Relaxed structures from a DFT study of these cases:
- Ni on Si's site in NiSi (Pnma)
- Si on Ni's site paired with interstitial Ni in NiSi (Pnma)
- Si vacancy in NiSi (Pnma)
- Ni vacancy in NiSi (Pnma)
- Si on Ni's site in NiSi (Pnma)
- interstitial Si in NiSi (Pnma)

They can include metastable forms and reference structures, such as a clean host or a free molecule. Learned potentials proposed many of the starting structures, and made any amorphous part.

A periodic cell (Ni49Si47), relaxed in r2SCAN:
96
Lattice="0 0 -11.1402 0 10.0322 -5.5701 10.2218 0 5.5701" pbc="T T T"
Si 1.643 5.86 -13.459
Si 1.629 9.219 -13.44
Ni 0.039 7.546 -12.862
Ni 0.034 4.225 -12.843
Ni 2.597 7.525 -12.203
Si 4.202 5.849 -11.605
Si 4.191 9.206 -11.608
Si 0.919 0.837 -10.681
Si 0.913 4.197 -10.676
Si 0.916 7.545 -10.675
Si 6.015 7.53 -10.678
Ni 2.518 2.509 -10.09
Ni 2.52 5.856 -10.087
Ni 7.622 5.862 -10.081
Ni 2.535 9.127 -10.089
Ni 7.63 9.19 -10.101
Ni 5.073 2.501 -9.417
Ni 5.078 5.85 -9.407
Ni 5.079 9.205 -9.415
Ni 10.19 9.183 -9.427
Si 3.468 0.837 -8.809
Si 3.471 4.176 -8.821
Si 8.549 4.212 -8.793
Si 3.48 7.52 -8.812
Si 8.589 7.534 -8.811
Si 1.629 2.486 -7.869
Si 6.764 2.498 -7.906
Si 1.643 5.845 -7.889
Si 6.755 5.876 -7.871
Si 1.637 9.189 -7.929
Si 6.751 9.214 -7.899
Ni 0.025 0.837 -7.409
Ni 5.171 0.837 -7.31
Ni 0.039 4.16 -7.292
Ni 5.155 4.18 -7.306
Ni 0.034 7.481 -7.273
Ni 5.155 7.534 -7.3
Ni 2.62 0.837 -6.645
Ni 7.719 0.837 -6.635
Ni 2.597 4.18 -6.633
Ni 7.699 4.183 -6.617
Ni 2.596 7.523 -6.622
Ni 7.728 7.57 -6.619
Si 4.191 2.499 -6.038
Si 9.316 2.517 -6.048
Si 4.202 5.856 -6.035
Si 9.299 5.879 -6.024
Si 4.188 9.207 -6.042
Si 9.435 9.305 -5.948
Ni 0.771 0.837 -5.066
Si 6.038 0.837 -5.117
Si 0.916 4.16 -5.105
Si 6.014 4.176 -5.108
Si 0.913 7.509 -5.106
Si 6.036 7.532 -5.109
Ni 7.63 2.516 -4.531
Ni 2.535 2.578 -4.519
Ni 2.521 5.85 -4.517
Ni 7.622 5.843 -4.511
Ni 2.517 9.196 -4.519
Ni 7.628 9.194 -4.525
Ni 10.19 2.522 -3.857
Ni 5.079 2.5 -3.844
Ni 5.078 5.855 -3.837
Ni 10.182 5.865 -3.831
Ni 5.073 9.204 -3.846
Ni 10.111 9.063 -3.733
Si 3.398 0.837 -3.336
Si 8.575 0.837 -3.277
Si 3.471 7.529 -3.25
Si 3.48 4.186 -3.242
Si 8.589 4.172 -3.241
Si 8.549 7.494 -3.223
Si 1.637 2.517 -2.359
Si 6.752 2.491 -2.329
Si 6.755 5.829 -2.301
Si 6.764 9.208 -2.336
Ni 5.114 0.837 -1.764
Ni 0.044 0.837 -1.735
Ni 5.155 4.172 -1.73
Ni 5.155 7.526 -1.736
Ni 2.582 0.837 -1.079
Ni 7.717 0.837 -1.064
Ni 2.596 4.183 -1.052
Ni 7.728 4.136 -1.048
Ni 7.699 7.523 -1.047
Si 4.188 2.498 -0.472
Si 9.299 5.826 -0.454
Si 9.316 9.188 -0.478
Si 9.435 2.4 -0.378
Si 6.033 0.837 0.44
Si 6.036 4.173 0.461
Ni 7.628 2.512 1.045
Ni 10.182 5.84 1.739
Ni 10.111 2.642 1.837
Si 8.657 0.837 2.258

A periodic cell (Ni47Si49), relaxed in r2SCAN:
96
Lattice="0 0 -11.1402 0 10.0322 -5.5701 10.2218 0 5.5701" pbc="T T T"
Si 1.645 5.863 -13.47
Si 1.648 9.188 -13.457
Ni 0.048 4.207 -12.877
Ni 0.036 7.513 -12.878
Ni 2.6 7.521 -12.195
Si 4.208 5.857 -11.611
Si 4.202 9.199 -11.608
Si 0.919 4.2 -10.675
Si 0.909 7.514 -10.693
Si 6.02 7.529 -10.674
Si 0.947 0.836 -10.517
Ni 2.511 2.522 -10.098
Ni 2.524 5.849 -10.093
Ni 7.618 5.851 -10.086
Ni 2.511 9.198 -10.104
Ni 7.618 9.203 -10.076
Ni 5.069 2.499 -9.413
Ni 5.073 5.848 -9.413
Ni 5.075 9.21 -9.411
Ni 10.173 9.169 -9.374
Si 3.462 0.836 -8.83
Si 3.476 4.179 -8.819
Si 3.496 7.512 -8.841
Si 8.568 7.513 -8.812
Si 1.648 2.516 -7.887
Si 6.751 2.508 -7.895
Si 1.645 5.841 -7.9
Si 6.747 5.85 -7.89
Si 1.702 9.094 -7.946
Si 6.747 9.2 -7.88
Ni 0.04 0.836 -7.306
Ni 5.146 0.836 -7.312
Ni 0.036 4.191 -7.308
Ni 5.155 4.174 -7.304
Ni 0.048 7.497 -7.307
Ni 5.151 7.53 -7.304
Ni 7.736 0.836 -6.662
Ni 2.598 0.836 -6.631
Ni 2.6 4.183 -6.625
Ni 7.699 4.178 -6.624
Ni 2.605 7.5 -6.62
Ni 7.7 7.521 -6.622
Si 4.202 2.505 -6.038
Si 9.312 2.601 -5.959
Si 4.208 5.847 -6.041
Si 9.3 5.855 -6.031
Si 4.186 9.205 -6.044
Si 9.312 9.186 -6.047
Si 0.912 0.836 -5.129
Si 6.03 0.836 -5.131
Si 0.909 4.19 -5.123
Si 6.02 4.175 -5.104
Si 0.919 7.504 -5.105
Si 6.014 7.527 -5.111
Ni 2.511 2.506 -4.534
Ni 7.618 2.501 -4.505
Ni 2.524 5.856 -4.523
Ni 7.618 5.853 -4.516
Ni 2.511 9.182 -4.528
Ni 7.627 9.169 -4.531
Ni 5.075 2.494 -3.841
Ni 10.173 2.535 -3.804
Ni 5.073 5.856 -3.843
Ni 10.181 5.858 -3.84
Ni 5.069 9.205 -3.843
Ni 10.191 9.199 -3.841
Si 3.462 0.836 -3.255
Si 3.495 4.192 -3.271
Si 8.57 0.836 -3.234
Si 8.568 4.191 -3.242
Si 3.476 7.526 -3.249
Si 8.586 7.518 -3.247
Si 1.702 2.61 -2.375
Si 6.747 2.504 -2.31
Si 6.747 5.854 -2.32
Si 6.751 9.196 -2.325
Si 0.032 0.835 -1.692
Ni 5.138 0.836 -1.734
Ni 5.151 4.174 -1.734
Ni 5.155 7.53 -1.734
Ni 2.487 0.836 -1.097
Ni 7.7 4.183 -1.052
Ni 7.699 7.526 -1.055
Ni 7.707 0.836 -1.043
Ni 2.605 4.205 -1.05
Si 4.186 2.499 -0.474
Si 9.312 2.518 -0.477
Si 9.3 5.849 -0.461
Si 9.312 9.102 -0.389
Si 6.018 0.836 0.454
Si 6.014 4.177 0.46
Ni 7.627 2.535 1.039
Ni 10.191 2.505 1.729
Ni 10.181 5.846 1.73
Si 8.509 0.836 2.232
Si 8.586 4.186 2.323

A periodic cell (Ni48Si49), relaxed in r2SCAN:
97
Lattice="0 0 -11.1402 0 10.0322 -5.5701 10.2218 0 5.5701" pbc="T T T"
Si 1.658 5.881 -13.474
Si 1.662 9.182 -13.449
Ni 0.069 4.252 -12.918
Ni 0.04 7.525 -12.864
Ni 2.6 7.524 -12.18
Si 4.208 5.853 -11.608
Si 4.196 9.19 -11.608
Si 0.947 4.218 -10.68
Si 0.912 7.533 -10.668
Si 6.003 7.533 -10.675
Si 1.232 0.835 -10.343
Ni 2.563 2.592 -10.094
Ni 2.523 5.856 -10.094
Ni 7.616 5.857 -10.096
Ni 2.51 9.197 -10.094
Ni 7.595 9.18 -10.071
Ni 5.057 2.516 -9.425
Ni 5.069 5.86 -9.417
Ni 10.206 9.121 -9.358
Ni 5.073 9.21 -9.408
Si 3.479 0.835 -8.842
Si 3.486 4.211 -8.798
Si 3.493 7.513 -8.841
Si 8.572 7.511 -8.799
Si 1.662 2.521 -7.879
Si 6.724 2.549 -7.914
Si 1.658 5.822 -7.904
Si 6.741 5.883 -7.918
Si 1.716 9.092 -7.925
Si 6.747 9.193 -7.874
Ni 0.052 0.835 -7.285
Ni 5.114 0.835 -7.31
Ni 0.04 4.178 -7.294
Ni 5.147 4.192 -7.303
Ni 0.069 7.451 -7.348
Ni 5.153 7.527 -7.312
Ni 7.566 0.835 -6.755
Ni 2.603 0.835 -6.633
Ni 2.6 4.178 -6.609
Ni 7.65 4.243 -6.646
Ni 2.622 7.483 -6.627
Ni 7.702 7.518 -6.614
Si 4.205 9.193 -6.058
Si 4.196 2.513 -6.038
Si 9.258 2.862 -5.982
Si 4.208 5.849 -6.038
Si 9.307 5.877 -6.026
Si 9.317 9.193 -6.024
Ni 9.36 0.835 -5.29
Si 0.921 0.835 -5.112
Si 6 0.835 -5.126
Si 0.912 4.17 -5.098
Si 6.004 4.17 -5.105
Si 0.947 7.485 -5.11
Si 6.011 7.512 -5.115
Ni 2.51 2.506 -4.524
Ni 7.596 2.523 -4.5
Ni 2.523 5.847 -4.524
Ni 7.616 5.846 -4.526
Ni 2.563 9.111 -4.524
Ni 7.617 9.16 -4.542
Ni 5.057 9.187 -3.855
Ni 5.073 2.493 -3.838
Ni 10.206 2.581 -3.788
Ni 5.069 5.843 -3.847
Ni 10.184 5.861 -3.841
Ni 10.181 9.22 -3.789
Si 3.473 0.835 -3.263
Si 3.493 4.189 -3.271
Si 8.576 7.507 -3.262
Si 8.549 0.835 -3.158
Si 8.572 4.192 -3.229
Si 3.486 7.492 -3.228
Si 1.716 2.611 -2.355
Si 6.747 2.51 -2.304
Si 6.741 5.82 -2.348
Si 6.724 9.154 -2.344
Si 0.095 0.835 -1.79
Ni 5.139 0.835 -1.732
Ni 5.154 4.176 -1.742
Ni 5.147 7.511 -1.733
Ni 2.525 0.836 -1.093
Ni 2.622 4.22 -1.057
Ni 7.649 7.46 -1.076
Ni 7.7 0.835 -1.026
Ni 7.702 4.184 -1.044
Si 4.206 2.51 -0.488
Si 9.317 2.51 -0.453
Si 9.307 5.826 -0.456
Si 9.258 8.841 -0.412
Si 6.009 0.835 0.467
Si 6.011 4.191 0.456
Ni 7.617 2.543 1.028
Ni 10.184 5.842 1.729
Ni 10.181 2.483 1.781
Si 8.46 0.835 2.241
Si 8.576 4.196 2.308

A periodic cell (Ni48Si49), relaxed in r2SCAN:
97
Lattice="0 0 -11.1402 0 10.0322 -5.5701 10.2218 0 5.5701" pbc="T T T"
Si 1.674 9.18 -13.427
Ni 0.054 4.209 -12.883
Ni 0.049 7.446 -12.923
Ni 2.648 7.493 -12.228
Si 4.219 5.843 -11.619
Si 4.209 9.204 -11.618
Si 0.962 7.407 -10.787
Si 0.928 4.177 -10.692
Si 6.015 7.534 -10.672
Si 0.921 0.818 -10.477
Ni 2.504 2.511 -10.103
Ni 2.547 5.819 -10.107
Ni 7.61 5.844 -10.088
Ni 2.533 9.194 -10.123
Ni 7.588 9.197 -10.006
Ni 0.077 9.032 -9.622
Ni 5.071 2.492 -9.424
Ni 5.069 5.853 -9.418
Ni 5.056 9.199 -9.398
Ni 10.188 9.145 -9.295
Si 3.452 0.847 -8.825
Si 3.49 4.161 -8.831
Si 3.487 7.507 -8.85
Si 8.547 7.488 -8.799
Si 1.657 9.094 -7.983
Si 1.652 2.533 -7.885
Si 6.775 2.484 -7.927
Si 6.727 5.841 -7.891
Si 1.669 5.858 -7.918
Si 6.736 9.199 -7.84
Ni 0.046 0.847 -7.313
Ni 5.13 0.879 -7.304
Ni 0.05 4.231 -7.338
Ni 5.161 4.158 -7.312
Ni 0.077 7.467 -7.281
Ni 5.14 7.533 -7.302
Ni 2.602 0.85 -6.631
Ni 2.619 4.204 -6.645
Ni 7.68 4.166 -6.63
Ni 2.603 7.522 -6.63
Ni 7.692 7.493 -6.619
Ni 7.647 0.938 -6.51
Si 4.216 5.851 -6.054
Si 9.317 9.139 -6.134
Si 4.169 9.216 -6.055
Si 4.195 2.527 -6.026
Si 9.292 5.83 -6.045
Si 9.271 2.644 -5.916
Si 0.931 4.238 -5.177
Si 0.915 0.844 -5.123
Si 5.987 0.845 -5.077
Si 5.999 4.171 -5.107
Si 0.94 7.496 -5.079
Si 6.004 7.529 -5.11
Ni 7.636 9.122 -4.556
Ni 2.514 2.515 -4.544
Ni 7.593 2.524 -4.458
Ni 7.598 5.829 -4.54
Ni 2.537 5.856 -4.538
Ni 2.522 9.191 -4.514
Ni 0.013 2.627 -3.893
Ni 10.208 5.828 -3.861
Ni 5.064 9.215 -3.855
Ni 5.058 2.506 -3.818
Ni 10.17 2.554 -3.785
Ni 5.071 5.856 -3.849
Si 3.45 0.834 -3.26
Si 3.503 4.199 -3.278
Si 8.627 7.398 -3.302
Si 3.487 7.522 -3.268
Si 8.562 0.847 -3.217
Si 8.554 4.202 -3.228
Si 1.706 2.61 -2.402
Si 1.67 5.837 -2.351
Si 6.739 2.504 -2.281
Si 6.748 5.87 -2.322
Si 6.622 9.257 -2.253
Ni 8.821 9.387 -2.293
Ni 5.13 0.834 -1.736
Ni 5.151 4.174 -1.733
Ni 5.161 7.524 -1.74
Si 0.013 0.975 -1.616
Ni 2.422 0.823 -1.118
Ni 2.614 4.179 -1.06
Ni 7.696 4.198 -1.051
Ni 7.736 0.842 -1.003
Ni 7.692 7.53 -1.027
Si 4.178 2.484 -0.478
Si 9.329 2.564 -0.525
Si 9.294 5.854 -0.449
Si 9.342 9.094 -0.212
Si 6.021 0.827 0.454
Si 5.997 4.186 0.454
Ni 7.619 2.586 1.012
Ni 10.184 5.831 1.729
Si 8.822 0.892 1.755
Si 8.576 4.199 2.335
